Relaxed point defects in ScZr3N4 (Pm-3m)

Each is one defect in a periodic cell, named by the atoms that it adds and removes. Nearby atoms may have rearranged, and its site needn't be the most stable one. Unless it was free, the lattice is the bulk crystal's, which may come from another functional.

One Sc vacancy (N36Sc8Zr27), relaxed in r2SCAN:
71
Lattice="0 9.1257 4.5628 9.1257 -4.5628 0 4.5628 0 -9.1257" pbc="T T T"
Zr 9.123 -2.279 -6.868
Zr 6.802 0.001 -6.889
Zr 4.565 2.224 -6.892
N 11.411 -2.286 -6.848
N 9.13 -0.003 -6.841
Zr 11.431 0.002 -6.842
N 6.84 2.278 -6.849
N 4.562 -0.006 -6.731
Zr 6.844 -2.281 -4.563
N 9.129 -2.278 -4.567
Zr 11.404 -2.305 -4.561
N 2.281 0 -4.563
N 6.848 -0.007 -4.564
Sc 9.13 -0.005 -4.567
N 11.404 -0.005 -4.566
N 4.555 2.268 -4.562
Zr 6.83 2.259 -4.559
N 9.127 2.278 -4.57
Zr 11.452 2.324 -4.562
Sc 4.557 4.526 -4.564
N 6.831 4.562 -4.571
Sc 9.089 4.564 -4.569
N 11.294 4.563 -4.568
N 4.557 6.731 -4.563
Zr 6.787 6.892 -4.561
Sc 4.561 -0.006 -4.526
N 6.848 -2.286 -2.278
N 4.563 -0.008 -2.268
Zr 6.866 0.004 -2.267
N 9.133 -0.001 -2.285
N 2.276 2.278 -2.278
Zr 4.566 2.267 -2.259
N 6.844 2.281 -2.281
Zr 9.122 2.296 -2.304
N 11.412 2.285 -2.285
Zr 2.281 4.563 -2.281
N 4.556 4.564 -2.278
Zr 6.822 4.559 -2.296
N 9.125 4.571 -2.295
Zr 11.455 4.561 -2.339
N 6.841 6.849 -2.285
Zr 4.564 6.889 -2.324
Zr 9.125 -2.326 -2.239
Zr 2.233 0.002 -2.224
N 4.563 -2.281 0
Zr 6.902 -2.33 -0.002
N 9.131 -2.168 0
N 2.395 0 0.006
Sc 4.6 -0.001 0.006
N 6.858 0.001 0.008
Sc 9.132 0.037 0.001
Zr 2.237 2.239 -0.001
N 4.562 2.285 0.007
Zr 6.858 2.304 -0.004
N 9.134 2.295 -0.001
N 2.285 4.567 0.003
Sc 4.558 4.567 0.005
N 6.841 4.57 0.001
Sc 9.127 4.569 -0.037
N 4.56 6.841 0.005
Zr 2.284 6.868 -0.002
N 9.126 4.568 2.168
Zr 4.563 2.281 2.281
N 6.848 2.285 2.286
Zr 9.124 2.339 2.33
N 0 4.563 2.281
Zr 2.257 4.561 2.279
N 4.558 4.566 2.278
Zr 6.887 4.562 2.326
N 2.277 6.848 2.286
Zr 4.565 6.842 2.305

One Zr vacancy (N36Sc9Zr26), relaxed in r2SCAN:
71
Lattice="0 9.1257 4.5628 9.1257 -4.5628 0 4.5628 0 -9.1257" pbc="T T T"
N 9.131 -2.282 -9.123
Sc 4.563 0.058 -9.079
Zr 9.076 -2.281 -6.851
N 11.326 -2.28 -6.851
N 4.558 -0.118 -6.844
Zr 6.773 0.044 -6.844
N 9.126 0 -6.844
Zr 11.479 -0.044 -6.845
N 6.926 2.28 -6.838
N 9.135 -2.275 -4.594
Zr 11.467 -2.281 -4.619
N 2.297 0.009 -4.573
Sc 4.557 0.043 -4.603
N 6.827 0.008 -4.571
Sc 9.128 0.004 -4.588
N 11.424 -0.009 -4.574
Zr 6.789 2.277 -4.605
N 9.12 2.282 -4.565
Zr 11.427 2.28 -4.559
Sc 4.562 4.505 -4.61
N 6.829 4.553 -4.57
Sc 9.126 4.563 -4.563
N 11.422 4.573 -4.556
N 4.563 6.844 -4.563
Zr 6.825 6.846 -4.566
N 4.561 2.276 -4.44
N 6.849 -2.272 -2.273
Zr 9.125 -2.277 -2.329
Zr 2.287 0.018 -2.281
N 4.564 -0.007 -2.27
Zr 6.844 0 -2.281
N 9.124 0.007 -2.293
N 2.281 2.281 -2.281
N 6.84 2.272 -2.29
Zr 9.124 2.284 -2.286
N 11.409 2.287 -2.282
Zr 2.276 4.545 -2.282
N 4.557 4.538 -2.273
Zr 6.829 4.543 -2.281
N 9.133 4.569 -2.29
Zr 11.463 4.603 -2.283
Zr 4.561 6.799 -2.282
N 6.817 6.852 -2.289
Zr 4.563 2.277 -2.234
N 9.128 -2.276 -0.123
Zr 6.899 -2.277 0.042
N 2.264 0.009 0.011
Sc 4.56 -0.004 0.025
N 6.862 -0.008 0.008
Sc 9.132 -0.043 0.04
N 4.554 2.275 0.031
Zr 6.866 2.28 0.014
N 9.134 2.289 -0.006
Sc 4.552 4.548 0.025
N 2.266 4.553 0.01
N 6.844 4.563 0
Sc 9.137 4.578 -0.025
Zr 2.281 6.844 0
N 4.554 6.837 0.006
Zr 6.823 6.846 -0.014
Zr 2.222 2.281 0.056
N 9.13 0.118 2.281
Zr 4.612 2.281 2.288
N 6.872 2.273 2.289
Zr 9.127 2.326 2.282
Zr 2.226 4.523 2.283
N 4.555 4.556 2.29
Zr 6.859 4.582 2.281
N 9.132 4.587 2.273
N 2.28 6.838 2.282
Zr 4.564 6.842 2.286

One N vacancy (N35Sc9Zr27), relaxed in r2SCAN:
71
Lattice="0 9.1257 4.5628 9.1257 -4.5628 0 4.5628 0 -9.1257" pbc="T T T"
Zr 4.527 2.283 -6.852
Zr 9.113 -2.272 -6.847
N 11.399 -2.282 -6.838
N 4.549 -0.009 -6.845
Zr 6.837 -0.036 -6.845
N 9.138 -0.008 -6.846
Zr 11.407 0 -6.844
Zr 6.836 -2.27 -4.566
N 9.125 -2.286 -4.557
Zr 11.417 -2.278 -4.575
Sc 4.572 0.017 -4.576
N 6.843 -0.014 -4.554
Sc 9.112 0.009 -4.58
N 11.409 0.004 -4.555
N 4.555 2.283 -4.55
Zr 11.394 2.284 -4.575
Sc 4.578 4.548 -4.578
Sc 9.108 4.55 -4.572
N 6.842 4.575 -4.555
N 11.407 4.563 -4.563
N 4.555 6.843 -4.559
Zr 6.844 6.844 -4.563
Zr 6.843 2.274 -4.527
N 9.134 2.28 -4.549
N 6.841 -2.278 -2.278
Zr 9.129 -2.273 -2.27
Zr 2.284 0.012 -2.272
N 4.566 -0.008 -2.28
Zr 6.847 0.012 -2.295
N 9.126 0 -2.281
N 2.281 2.275 -2.29
Zr 4.563 2.281 -2.281
N 6.844 2.288 -2.273
Zr 9.122 2.273 -2.293
N 11.41 2.278 -2.285
Zr 2.279 4.551 -2.268
N 4.559 4.571 -2.283
Zr 6.841 4.551 -2.291
N 9.132 4.562 -2.277
Zr 11.418 4.566 -2.29
N 6.851 6.836 -2.281
Zr 4.575 6.857 -2.279
N 4.571 -2.28 -0.004
Zr 6.857 -2.284 0.012
N 9.117 -2.28 -0.014
Sc 0.017 0.013 0.009
N 2.283 -0.012 -0.008
Sc 4.548 0.015 0.015
N 6.843 -0.004 -0.008
Sc 9.139 -0.009 0.017
Zr 2.283 2.289 -0.036
N 4.571 2.28 -0.012
Zr 6.835 2.278 0.012
N 9.126 2.286 -0.006
Sc 4.553 4.546 0.013
N 2.283 4.577 -0.009
N 6.848 4.569 0.001
Sc 9.126 4.563 0
N 11.403 4.557 -0.001
Zr 2.29 6.833 0.003
N 4.563 6.844 0
N 9.113 0.008 2.283
Zr 4.598 2.28 2.289
N 6.853 2.282 2.275
Zr 9.138 2.272 2.284
Zr 2.289 4.598 2.283
N 4.577 4.571 2.283
Zr 6.833 4.559 2.29
N 9.12 4.563 2.277
Zr 4.551 6.831 2.279
N 2.275 6.853 2.281
